Relaxed structures from a DFT study of a Si dangling bond (backed by three Si) near the interface of SiO2 on Si0.75Ge0.25(001) strained to Si

They can include metastable forms and reference structures, such as a clean host or a free molecule. Learned potentials proposed many of the starting structures, and made any amorphous part.

A reaction's end (ClGe20H6O69Si113, net moment 1 μB), relaxed in HSE06:
209
Lattice="10.8886 0 0 0 10.8886 0 0.5327 0.1803 30.2467" pbc="T T T"
O 2.79 8.195 0.134
H 2.014 2.57 0.227
O 8.348 2.684 0.24
Si 4.451 4.122 0.633
Si 1.679 7.075 0.622
Si 3.886 9.323 0.636
Si 7.259 1.554 0.744
Si 1.39 1.379 0.803
Si 9.495 3.706 0.839
Si 7.981 7.47 0.897
Si 9.47 9.251 0.851
H 5.998 7.083 1.277
Si 2.824 5.385 1.863
Si 2.847 0.038 2.026
Si 8.455 5.477 1.982
Si 5.723 2.776 2.058
Si 0.242 8.197 2.095
Si 5.361 8.178 2.086
Si 8.306 10.856 2.102
Si 10.903 2.538 2.242
Si 4.265 1.399 3.343
Si 1.509 4.022 3.325
Si 7.018 4.181 3.4
Si 4.063 6.752 3.405
Si 9.759 6.8 3.42
Si 6.904 9.454 3.352
Si 1.544 9.57 3.456
Si 9.556 1.271 3.589
Si 2.898 2.735 4.723
Si 8.319 8.144 4.726
Si 8.289 2.779 4.822
Ge 0.177 5.375 4.788
Ge 5.528 5.444 4.768
Si 2.84 8.168 4.808
Ge 5.553 10.853 4.759
Ge 0.107 10.819 4.879
Ge 1.525 1.389 6.171
Ge 6.921 1.385 6.185
Si 4.194 4.06 6.177
Si 9.671 4.053 6.208
Ge 1.502 6.806 6.217
Ge 6.946 6.828 6.171
Si 4.195 9.501 6.186
Si 9.601 9.457 6.217
Si 8.306 5.418 7.542
Si 2.853 10.866 7.55
Si 0.134 2.718 7.58
Si 5.539 2.73 7.565
Si 2.88 5.426 7.575
Si 10.972 8.137 7.58
Si 5.562 8.186 7.564
Si 8.294 10.879 7.562
Si 4.177 1.372 8.895
Si 9.643 1.359 8.928
Si 1.518 4.055 8.919
Si 6.951 4.06 8.904
Si 4.212 6.819 8.93
Si 9.63 6.777 8.92
Si 1.48 9.499 8.897
Si 6.927 9.53 8.92
Si 8.289 8.154 10.249
Si 2.88 2.727 10.293
Si 8.302 2.732 10.3
Ge 5.579 5.42 10.299
Ge 11.003 5.392 10.288
Si 2.85 8.188 10.285
Ge 10.999 10.847 10.304
Ge 5.523 10.9 10.284
Ge 1.531 1.356 11.693
Ge 6.891 1.408 11.714
Si 4.22 4.057 11.704
Si 9.652 4.05 11.713
Ge 1.513 6.783 11.686
Ge 6.97 6.818 11.714
Si 9.599 9.463 11.658
Si 4.16 9.556 11.691
Si 10.935 8.096 13.016
Si 5.546 8.225 13.003
Si 8.223 10.81 12.99
Si 11.034 2.707 13.051
Si 2.913 5.42 13.074
Si 8.334 5.418 13.102
Si 2.858 10.89 13.143
Si 5.534 2.773 13.169
Si 9.604 1.278 14.247
Si 1.419 9.421 14.322
Si 1.551 4.045 14.403
Si 4.262 6.876 14.376
Si 6.872 9.516 14.426
Si 6.973 4.126 14.505
Si 9.64 6.792 14.498
Si 4.181 1.409 14.562
Si 10.893 10.745 15.58
Si 8.372 2.64 15.689
Si 2.803 8.147 15.702
Ge 11.089 5.403 15.803
Ge 5.77 5.737 15.841
Si 8.26 8.208 15.797
Si 3.018 2.964 15.937
Ge 5.576 10.906 15.903
O 1.065 0.882 16.291
Si 10.071 3.611 16.963
Si 7.298 1.156 17.141
Si 4.203 4.593 17.073
Si 1.812 6.561 17.114
Si 3.953 9.602 17.092
Si 9.409 9.748 17.078
Si 0.805 2.004 17.428
O 2.311 2.616 17.432
Ge 6.933 7.176 17.501
O 3.022 5.593 17.638
O 8.365 10.897 17.632
H 3.021 10.527 17.79
O 5.02 3.972 18.334
H 9.63 3.985 18.318
O 6.809 2.018 18.434
O 1.096 7.204 18.423
O 9.988 8.95 18.387
Si 5.331 8.561 18.615
O 11.196 1.218 18.748
Si 6.316 3.405 19.101
O 7.538 4.477 19.157
O 9.588 6.414 19.182
Si 10.627 7.668 19.151
Si 8.009 6.027 19.38
O 5.914 9.857 19.454
O 4.759 7.53 19.763
Si 10.918 1.243 20.333
O 5.829 3.103 20.593
O 11.037 8.152 20.635
O 9.33 1.178 20.691
O 0.663 2.611 20.875
O 0.705 10.788 20.944
O 4.65 0.787 21.037
O 7.753 6.348 20.963
Si 5.636 10.405 20.957
O 3.248 2.958 21.243
Si 4.569 7.666 21.37
Si 4.71 2.345 21.466
O 1.587 4.965 21.604
Si 10.942 9.452 21.588
O 7.047 10.876 21.554
O 3.048 7.256 21.717
Si 8.597 0.26 21.818
Si 1.771 3.348 21.778
O 4.933 9.194 21.779
O 9.368 9.729 21.858
O 5.533 6.677 22.196
Si 7.033 6.126 22.403
Si 2.322 6.065 22.532
O 7.011 4.564 22.842
O 5.216 2.552 22.99
O 0.812 9.169 22.973
O 8.733 0.998 23.236
O 1.491 2.829 23.278
O 3.448 5.222 23.33
O 1.32 6.689 23.624
O 7.718 6.973 23.6
Si 6.219 3.525 23.81
H 1.953 3.216 24.024
Si 0.673 8.072 24.144
O 10.024 7.79 24.451
Si 8.099 1.235 24.692
O 7.22 2.59 24.658
O 5.362 4.404 24.863
Si 3.928 5.128 24.858
Si 8.598 7.263 24.927
O 7.188 10.835 25.101
O 4.028 6.606 25.481
O 1.383 8.615 25.467
O 2.799 4.203 25.563
O 9.34 1.457 25.699
O 8.764 5.883 25.765
O 7.973 8.427 25.872
O 5.459 8.823 25.888
H 2.904 10.587 25.918
Si 6.875 9.596 26.104
O 0.775 2.73 26.329
Si 4.547 7.668 26.586
Si 2.198 9.473 26.561
Si 10.177 2.268 26.807
Si 2.028 3.606 26.846
O 9.378 3.634 27.151
Si 8.961 5.198 27.216
O 3.276 8.439 27.226
O 5.229 4.149 27.632
O 6.861 10.249 27.59
O 3.047 2.658 27.662
O 5.367 6.799 27.682
O 1.17 10.067 27.656
O 1.586 4.843 27.774
O 10.377 1.24 28.043
O 5.3 1.44 27.976
O 7.558 5.274 27.993
O 10.131 6.014 28.009
Si 4.534 2.827 28.265
Si 5.991 5.433 28.288
Si 6.12 0.25 28.716
Si 11.23 10.932 28.731
Si 0.561 5.524 28.815
Cl 7.673 7.954 29.29
O 1.353 6.715 29.572
O 10.259 9.937 29.554
O 5.111 10.205 29.578
O 7.198 0.961 29.684
O 1.352 0.676 29.805
O 4.495 3.112 29.855
O 10.975 4.395 29.863
O 5.755 5.38 29.899

A reaction's end (ClGe20H5O69Si113), relaxed in HSE06:
208
Lattice="10.8886 0 0 0 10.8886 0 0.5327 0.1803 30.2467" pbc="T T T"
O 2.837 8.185 0.171
O 8.337 2.708 0.26
Si 4.432 4.128 0.63
Si 1.678 7.086 0.596
Si 3.953 9.313 0.639
Si 1.324 1.315 0.752
Si 7.253 1.568 0.758
Si 9.461 3.761 0.849
Si 7.532 7.486 0.923
Si 9.247 9.187 0.876
Si 2.84 5.419 1.855
Si 2.849 0.037 1.991
Si 8.351 5.518 1.977
Si 0.165 8.199 2.017
Si 5.581 8.229 2.012
Si 5.701 2.781 2.056
Si 0.042 2.596 2.214
Si 8.291 10.899 2.152
Si 4.233 1.417 3.334
Si 1.514 4.074 3.321
Si 4.208 6.778 3.291
Si 7.016 4.157 3.408
Si 9.719 6.816 3.39
Si 1.514 9.56 3.382
Si 6.861 9.582 3.452
Si 9.61 1.304 3.576
Si 2.887 2.769 4.715
Si 2.894 8.178 4.691
Si 8.312 8.2 4.722
Ge 5.514 0.05 4.822
Si 8.315 2.783 4.818
Ge 0.156 5.414 4.772
Ge 5.547 5.449 4.757
Ge 0.136 10.823 4.858
Ge 1.545 6.84 6.148
Ge 1.533 1.404 6.16
Ge 6.938 1.429 6.206
Si 4.199 4.082 6.167
Si 9.676 4.076 6.202
Ge 6.957 6.848 6.154
Si 4.171 9.511 6.166
Si 9.621 9.482 6.207
Si 8.314 5.442 7.535
Si 5.558 8.202 7.541
Si 11.011 8.158 7.545
Si 2.852 10.88 7.545
Si 0.137 2.732 7.568
Si 5.55 2.77 7.57
Si 2.88 5.45 7.551
Si 8.303 10.893 7.558
Si 4.189 1.388 8.881
Si 9.646 1.378 8.923
Si 1.524 4.074 8.901
Si 6.957 4.094 8.908
Si 4.212 6.838 8.915
Si 9.658 6.8 8.893
Si 1.484 9.52 8.894
Si 6.928 9.542 8.904
Si 8.302 8.169 10.226
Si 2.887 2.744 10.276
Si 8.304 2.751 10.294
Ge 5.578 5.446 10.296
Ge 11.01 5.408 10.275
Si 2.854 8.205 10.277
Ge 5.531 10.915 10.274
Ge 10.999 10.864 10.3
Si 9.599 9.477 11.648
Ge 1.538 1.375 11.681
Ge 6.895 1.422 11.707
Si 4.223 4.072 11.694
Si 9.658 4.068 11.703
Ge 1.518 6.797 11.678
Ge 6.98 6.839 11.7
Si 4.166 9.572 11.682
Si 11.038 2.721 13.042
Si 10.936 8.109 13.007
Si 5.553 8.24 12.993
Si 8.225 10.822 12.985
Si 2.916 5.433 13.066
Si 8.336 5.433 13.093
Si 2.861 10.905 13.134
Si 5.535 2.786 13.161
Si 9.609 1.29 14.24
Si 1.421 9.434 14.312
Si 1.554 4.057 14.396
Si 4.267 6.889 14.365
Si 6.875 9.528 14.422
Si 6.976 4.138 14.495
Si 9.642 6.805 14.491
Si 4.182 1.421 14.556
Si 10.893 10.755 15.576
Si 8.372 2.65 15.681
Si 2.804 8.157 15.691
Ge 11.088 5.411 15.796
Ge 5.77 5.745 15.834
Si 8.258 8.216 15.795
Si 3.016 2.973 15.933
Ge 5.575 10.915 15.897
O 1.064 0.886 16.296
Si 10.071 3.619 16.957
Si 7.297 1.165 17.133
Si 4.201 4.602 17.066
Si 1.81 6.571 17.105
Si 3.954 9.607 17.088
Si 9.408 9.755 17.073
Si 0.803 2.011 17.431
O 2.308 2.626 17.428
Ge 6.931 7.179 17.499
O 3.023 5.606 17.629
O 8.365 10.907 17.625
H 3.022 10.533 17.786
O 5.018 3.982 18.328
H 9.629 3.998 18.31
O 6.802 2.023 18.427
O 1.092 7.212 18.414
O 9.986 8.958 18.384
Si 5.326 8.562 18.614
O 11.195 1.228 18.753
Si 6.31 3.409 19.096
Si 10.624 7.675 19.147
O 7.536 4.477 19.15
O 9.584 6.421 19.181
Si 8.007 6.026 19.378
O 5.91 9.857 19.453
O 4.751 7.533 19.763
Si 10.912 1.249 20.338
O 5.821 3.104 20.587
O 11.038 8.156 20.631
O 9.323 1.185 20.696
O 0.656 2.616 20.881
O 4.637 0.787 21.027
O 7.748 6.334 20.962
Si 5.627 10.408 20.954
O 0.695 10.791 20.951
O 3.242 2.965 21.242
Si 4.565 7.666 21.371
Si 4.702 2.346 21.46
O 1.577 4.969 21.618
Si 10.929 9.452 21.588
O 7.035 10.889 21.551
O 3.046 7.255 21.727
Si 8.588 0.26 21.816
Si 1.765 3.352 21.784
O 4.929 9.195 21.779
O 9.351 9.724 21.84
O 5.53 6.676 22.195
Si 7.027 6.115 22.402
Si 2.316 6.069 22.545
O 6.996 4.555 22.85
O 5.209 2.542 22.985
O 0.78 9.17 22.983
O 8.728 0.981 23.243
O 1.489 2.825 23.281
O 3.437 5.218 23.341
O 1.319 6.7 23.638
O 7.723 6.96 23.592
Si 6.208 3.51 23.815
H 1.953 3.209 24.029
Si 0.66 8.077 24.161
O 10.017 7.778 24.485
Si 8.081 1.208 24.695
O 7.209 2.569 24.66
O 5.345 4.381 24.872
Si 3.91 5.107 24.871
Si 8.586 7.239 24.932
O 7.162 10.806 25.086
O 4.005 6.584 25.498
O 1.372 8.637 25.476
O 2.777 4.17 25.561
O 9.316 1.408 25.717
O 8.747 5.848 25.756
O 7.936 8.395 25.872
O 5.422 8.822 25.926
Si 6.853 9.579 26.108
H 2.81 10.617 26.11
O 0.77 2.656 26.349
Si 4.518 7.648 26.605
Si 2.132 9.435 26.653
Si 10.166 2.205 26.826
Si 2.018 3.552 26.845
O 9.391 3.589 27.155
Si 8.958 5.15 27.201
O 3.237 8.392 27.26
O 3.048 2.605 27.647
O 5.189 4.141 27.641
O 6.884 10.259 27.583
O 5.357 6.775 27.681
O 1.58 4.785 27.781
O 1.06 9.914 27.769
O 5.322 1.45 28.001
O 7.543 5.188 27.961
O 10.134 5.983 27.974
O 10.351 1.168 28.063
Si 4.516 2.815 28.279
Si 5.987 5.41 28.282
Si 6.145 0.249 28.717
Si 0.564 5.517 28.796
Si 11.071 10.797 28.799
Cl 7.727 7.805 29.147
O 1.379 6.714 29.526
O 10.004 9.833 29.549
O 5.129 10.193 29.555
O 7.219 0.948 29.7
O 4.436 3.122 29.867
O 10.953 4.438 29.88
O 5.765 5.366 29.898
O 1.115 0.45 29.989
H 2.416 2.554 30.164
